Relaxed crystal structures

InTiF4 (Cmcm), relaxed in r2SCAN+U:
{"group": "Cmcm", "cell": {"a": 3.11, "b": 9.536, "c": 12.69}, "sites": [["In", "4c", 0, 0.2715, 0.25], ["Ti", "4a", 0, 0, 0], ["F", "8f", 0, 0.0834, 0.136], ["F", "8f", 0, 0.378, 0.0455]]}

InTiF4 (Pnma), relaxed in r2SCAN+U:
{"group": "Pnma", "cell": {"a": 12.929, "b": 7.725, "c": 7.827}, "sites": [["Ti", "8d", 0.2517, 0.0003, -0.005], ["F", "8d", 0.2798, 0.0306, 0.2456], ["F", "4c", 0.293, 0.25, -0.0473], ["F", "4c", 0.2819, 0.25, 0.5378], ["F", "8d", 0.3949, -0.0576, -0.0404], ["F", "8d", 0.1101, 0.0607, 0.0303], ["In", "4c", 0.4967, 0.25, 0.3221], ["In", "4c", 0.5002, 0.25, 0.8429]]}

InTiF4 (Pnna), relaxed in r2SCAN+U:
{"group": "Pnna", "cell": {"a": 5.729, "b": 12.66, "c": 5.209}, "sites": [["In", "4c", 0.25, 0, 0.2327], ["Ti", "4d", 0.6577, 0.25, 0.25], ["F", "8e", 0.4067, 0.2949, 0.5006], ["F", "8e", 0.6437, 0.1113, 0.3984]]}

InTiF4 (Cmc21), relaxed in r2SCAN+U:
{"group": "Cmc2_1", "cell": {"a": 4.05, "b": 15.07, "c": 6.24}, "sites": [["In", "4a", 0.5, 0.3297, 0.45], ["Ti", "4a", 0, 0.4154, -0.0327], ["F", "4a", 0, 0.3223, 0.7627], ["F", "4a", 0, 0.3159, 0.1768], ["F", "4a", 0, 0.4988, 0.2075], ["F", "4a", 0.5, 0.4181, -0.0302]]}

InTiF4 (C2/c), relaxed in r2SCAN+U:
{"group": "C2/c", "cell": {"a": 13.225, "b": 5.168, "c": 5.621, "beta": 107.71}, "sites": [["In", "4e", 0, 0.2305, 0.75], ["Ti", "4d", 0.25, 0.25, 0.5], ["F", "8f", 0.1102, 0.3936, 0.4391], ["F", "8f", 0.293, 0.4454, 0.8266]]}

InTiF4 (P21/c), relaxed in r2SCAN+U:
{"group": "P2_1/a", "cell": {"a": 14.382, "b": 5.316, "c": 5.392, "beta": 100.54}, "sites": [["In", "4e", 0.1826, 0.1919, 0.1673], ["Ti", "4e", 0.0579, 0.7495, 0.5916], ["F", "4e", 0.009, 0.0815, 0.7191], ["F", "4e", 0.0719, 0.4233, 0.4065], ["F", "4e", 0.1093, 0.6412, 0.9102], ["F", "4e", 0.1792, 0.8952, 0.5324]]}

InTiF4 (Pnma), relaxed in r2SCAN+U:
{"group": "Pnma", "cell": {"a": 5.532, "b": 13.484, "c": 5.08}, "sites": [["Ti", "4a", 0, 0, 0], ["In", "4c", 0.1104, 0.25, 0.8067], ["F", "8d", 0.0506, 0.1337, 0.1189], ["F", "8d", 0.3099, -0.041, 0.1794]]}

InTiF4 (P21), relaxed in r2SCAN+U:
{"group": "P2_1", "cell": {"a": 7.561, "b": 5.26, "c": 5.577, "beta": 91.74}, "sites": [["Ti", "2a", 0.4984, 0, 0.748], ["In", "2a", 0.0571, 0.2465, 0.0024], ["F", "2a", 0.2698, 0.1689, 0.7609], ["F", "2a", 0.2714, 0.3326, 0.2558], ["F", "2a", 0.5789, 0.2375, 0.01], ["F", "2a", 0.5757, 0.2625, 0.5111]]}

InTiF4 (Pna21), relaxed in r2SCAN+U:
{"group": "Pna2_1", "cell": {"a": 5.651, "b": 5.183, "c": 12.696}, "sites": [["In", "4a", -0.0111, -0.0171, 0.003], ["Ti", "4a", 0.415, -0.0005, 0.2512], ["F", "4a", 0.3804, 0.1416, 0.1122], ["F", "4a", 0.4249, -0.1392, 0.3911], ["F", "4a", 0.1236, 0.2025, 0.2935], ["F", "4a", 0.2036, -0.2975, 0.2081]]}
